Relaxed structures: P63/mmc Zr2InN(10-10) on Fm-3m TiN(100)

2 cells of Zr2InN(10-10) on 11 of TiN(100), with [1-210] along [01-3]; the film is strained by +3.1% and −2.2% in the plane and +0.1% along its normal. The learned potential PET-MAD placed the film on the substrate, for up to three pairs of terminations. DFT then relaxed up to 6 Å on each side of the interface, with the rest of the substrate held and the rest of the film rigid, and the same atoms of each slab alone.

The interface (20 In, 86 N, 66 Ti and 40 Zr atoms), relaxed in r2SCAN+rVV10:
212
Lattice="2.9929 5.9858 0 -11.9716 8.9787 0 0 0 40.32" pbc="T T F"
N 0.001 0 6.573
N -2.991 2.993 6.573
N 0.001 2.993 6.573
N -5.984 5.985 6.573
N -2.991 5.985 6.573
N 0.001 5.985 6.573
N -8.977 8.978 6.573
N -5.984 8.978 6.573
N -2.991 8.978 6.573
N -8.977 11.971 6.573
N -5.984 11.971 6.573
Ti -1.496 1.494 6.756
Ti -4.489 4.487 6.756
Ti -1.496 4.487 6.756
Ti 1.497 4.487 6.756
Ti -7.482 7.48 6.756
Ti -4.489 7.48 6.756
Ti -1.496 7.48 6.756
Ti -10.475 10.473 6.756
Ti -7.482 10.473 6.756
Ti -4.489 10.473 6.756
Ti -7.482 13.466 6.756
N -1.497 1.495 8.737
N -4.49 4.488 8.737
N -1.497 4.488 8.737
N 1.496 4.488 8.737
N -7.482 7.481 8.737
N -4.49 7.481 8.737
N -1.497 7.48 8.737
N -10.475 10.473 8.737
N -7.482 10.473 8.737
N -4.49 10.473 8.737
N -7.482 13.466 8.737
Ti -2.995 2.991 8.757
Ti -0.002 2.991 8.757
Ti -5.988 5.984 8.757
Ti -2.995 5.984 8.757
Ti -0.002 5.984 8.757
Ti 2.991 5.984 8.757
Ti -8.981 8.977 8.757
Ti -5.988 8.977 8.757
Ti -2.995 8.977 8.757
Ti -8.981 11.97 8.757
Ti -5.988 11.97 8.757
Ti -1.499 1.496 10.837
Ti -4.492 4.489 10.837
Ti -1.499 4.489 10.837
Ti 1.494 4.489 10.837
Ti -7.485 7.482 10.837
Ti -4.492 7.482 10.837
Ti -1.499 7.482 10.837
Ti -10.478 10.475 10.837
Ti -7.485 10.475 10.837
Ti -4.492 10.475 10.837
Ti -7.485 13.468 10.837
N -2.993 2.992 10.866
N 0 2.992 10.866
N -5.986 5.984 10.866
N -2.993 5.984 10.866
N 0 5.984 10.866
N 2.992 5.984 10.866
N -8.979 8.977 10.866
N -5.986 8.977 10.866
N -2.993 8.977 10.866
N -8.979 11.97 10.866
N -5.986 11.97 10.866
N -4.485 4.489 12.918
N -1.483 4.492 12.94
N 1.505 4.488 12.949
N -7.479 7.483 12.944
N -4.493 7.48 12.949
N -1.493 7.48 12.912
N -10.471 10.474 12.945
N -7.477 10.475 12.945
N -7.478 13.468 12.944
N -1.482 1.498 12.952
Ti -2.98 2.996 12.966
Ti 0.01 2.993 12.99
Ti -5.989 5.984 12.98
Ti -2.988 5.982 12.963
Ti 0.011 5.994 12.971
Ti -8.974 8.981 12.996
Ti -5.991 8.989 12.997
Ti -2.99 8.971 12.969
N -4.49 10.473 12.954
Ti -8.966 11.962 12.997
Ti -5.989 11.978 13.003
Ti -8.969 14.954 13.004
N -2.963 3.005 15.037
Ti -4.498 4.492 15.01
Ti -1.474 7.487 14.985
N -2.998 8.968 15.031
Ti -1.464 1.501 15.086
N 0.023 3.001 15.1
Ti -1.447 4.498 15.057
Ti 1.501 4.504 15.06
N -5.982 5.978 15.064
N -2.981 5.984 15.053
N 0.027 5.999 15.052
Ti -7.465 7.472 15.053
Ti -4.5 7.468 15.084
N -11.952 8.978 15.114
N -8.968 8.978 15.103
N -5.98 8.978 15.115
Ti -10.472 10.48 15.05
Ti -7.467 10.472 15.054
Ti -4.474 10.469 15.075
N -8.968 11.971 15.107
N -5.978 11.97 15.114
Ti -7.473 13.466 15.052
Ti -2.972 3.067 17.036
N -1.487 7.505 17.043
Ti -2.946 8.888 17.03
Ti 0.076 2.996 17.104
N -4.473 4.449 17.071
Ti -2.974 5.929 17.077
Ti -5.978 5.961 17.062
Ti -0.005 6.093 17.071
Ti -8.961 8.985 17.083
Ti -6.028 8.998 17.108
Ti -8.95 11.943 17.091
Ti -5.998 12.019 17.101
Ti -8.916 14.911 17.101
N -1.404 4.543 17.24
N -7.477 7.486 17.239
N -10.447 10.472 17.235
N -7.467 10.477 17.244
N -7.463 13.465 17.241
N -1.462 1.53 17.336
N 1.515 4.491 17.302
N -4.519 7.434 17.295
N -4.445 10.453 17.405
In -1.752 7.609 19.423
Zr -3.669 10.214 19.545
Zr -1.677 1.782 19.556
In -3.517 4.361 19.64
Zr -0.388 4.821 19.634
Zr -4.827 7.088 19.598
N 0.122 2.835 20.525
N -5.336 9.059 20.533
N 1.518 5.825 20.566
N -6.752 6.118 20.594
Zr 0.371 0.901 21.518
Zr 1.838 3.881 21.488
Zr -7.04 8.03 21.513
Zr -5.596 11.028 21.569
In -2.559 6.022 21.829
In -1.121 8.897 22.077
Zr -1.12 3.443 22.444
Zr -5.571 5.471 22.446
In -8.591 10.452 22.366
In -7.083 13.453 22.375
Zr 0.415 6.417 22.471
Zr -4.111 8.494 22.467
N -0.684 1.424 23.385
N 0.8 4.406 23.38
N -5.985 7.483 23.383
N -4.486 10.503 23.397
Zr 1.152 2.418 24.362
Zr 2.651 5.407 24.368
Zr -7.826 6.507 24.373
Zr -6.342 9.493 24.377
In -3.309 4.502 24.474
In -1.867 7.415 24.523
Zr -1.835 1.99 25.286
Zr -0.339 4.983 25.286
Zr -4.843 6.926 25.286
In -9.319 8.952 25.295
Zr -3.346 9.919 25.286
In -7.822 11.945 25.295
N 0.025 2.961 26.234
N -6.706 5.956 26.237
N 1.521 5.954 26.234
N -5.209 8.949 26.237
Zr 0.392 0.939 27.184
Zr 1.889 3.932 27.184
In -2.585 5.963 27.187
Zr -7.068 7.981 27.185
In -1.088 8.956 27.187
Zr -5.571 10.974 27.185
Zr -1.103 3.503 28.119
Zr -5.573 5.414 28.123
Zr 0.394 6.496 28.119
Zr -4.077 8.407 28.123
In -8.57 10.452 28.096
In -7.074 13.445 28.096
N -0.749 1.491 29.066
N 0.747 4.483 29.066
N -5.928 7.432 29.068
N -4.432 10.425 29.068
Zr 1.161 2.44 29.962
Zr 2.657 5.433 29.962
Zr -7.835 6.477 29.969
Zr -6.338 9.47 29.969
In -3.329 4.474 30.207
In -1.832 7.467 30.207
Zr -1.76 1.984 30.969
Zr -0.263 4.977 30.969
Zr -4.911 6.939 30.972
In -9.319 8.95 30.963
Zr -3.414 9.932 30.972
In -7.823 11.943 30.963
N 0.063 2.989 31.966
N -6.724 5.939 31.965
N 1.559 5.982 31.966
N -5.228 8.932 31.965
Zr 0.425 0.971 32.701
Zr 1.922 3.964 32.701
Zr -7.092 7.955 32.71
Zr -5.595 10.948 32.71
In -8.572 10.451 33.823
In -7.076 13.444 33.823

The strained slab of P63/mmc Zr2InN(10-10) alone (20 In, 20 N and 40 Zr atoms), relaxed in r2SCAN+rVV10:
80
Lattice="2.9929 5.9858 0 -11.9716 8.9787 0 0 0 28.8" pbc="T T F"
In -3.238 4.466 6.902
In -1.742 7.458 6.902
Zr -1.744 1.971 7.935
Zr -0.247 4.964 7.935
Zr -4.733 6.96 7.934
Zr -3.237 9.953 7.934
N 0.142 2.931 8.662
N 1.638 5.923 8.662
N -6.619 6 8.661
N -5.123 8.993 8.661
Zr 0.428 0.944 9.675
Zr 1.925 3.937 9.675
In -2.491 5.962 9.7
Zr -6.905 7.987 9.675
In -0.994 8.955 9.7
Zr -5.409 10.98 9.675
In -8.476 10.452 10.514
In -6.98 13.444 10.514
Zr -1.007 3.479 10.643
Zr -5.471 5.451 10.643
Zr 0.489 6.472 10.643
Zr -3.975 8.444 10.643
N -0.599 1.449 11.569
N 0.898 4.442 11.569
N -5.879 7.481 11.568
N -4.383 10.474 11.568
In -3.24 4.465 12.511
Zr -7.73 6.498 12.531
In -1.743 7.458 12.511
Zr -6.234 9.491 12.531
Zr -10.719 11.412 12.531
Zr -9.223 14.404 12.531
Zr -1.737 1.996 13.45
Zr -0.24 4.989 13.45
Zr -4.744 6.933 13.45
Zr -3.247 9.926 13.45
In -9.22 8.958 13.459
In -7.724 11.951 13.459
N 0.123 2.967 14.398
N -6.607 5.963 14.401
N 1.62 5.96 14.398
N -5.111 8.956 14.401
Zr -6.969 7.987 15.35
Zr -11.481 9.924 15.348
Zr -5.473 10.98 15.35
Zr -9.984 12.916 15.348
In -2.486 5.969 15.351
In -0.99 8.962 15.351
Zr -1.004 3.509 16.284
Zr -5.475 5.42 16.287
Zr 0.493 6.502 16.284
Zr -3.978 8.413 16.287
In -8.471 10.458 16.26
In -6.975 13.451 16.26
N -0.651 1.497 17.23
N 0.846 4.49 17.23
N -5.83 7.438 17.232
N -4.333 10.431 17.232
Zr -7.736 6.484 18.133
Zr -6.24 9.476 18.133
Zr -10.712 11.425 18.126
Zr -9.216 14.418 18.126
In -3.23 4.481 18.371
In -1.734 7.474 18.371
Zr -1.661 1.99 19.133
Zr -0.165 4.983 19.133
Zr -4.812 6.946 19.136
In -9.221 8.956 19.127
Zr -3.316 9.938 19.136
In -7.724 11.949 19.127
N 0.162 2.995 20.131
N -6.626 5.945 20.129
N 1.658 5.988 20.131
N -5.129 8.938 20.129
Zr -6.993 7.962 20.874
Zr -11.448 9.956 20.865
Zr -5.497 10.954 20.874
Zr -9.951 12.949 20.865
In -8.473 10.457 21.987
In -6.977 13.45 21.987
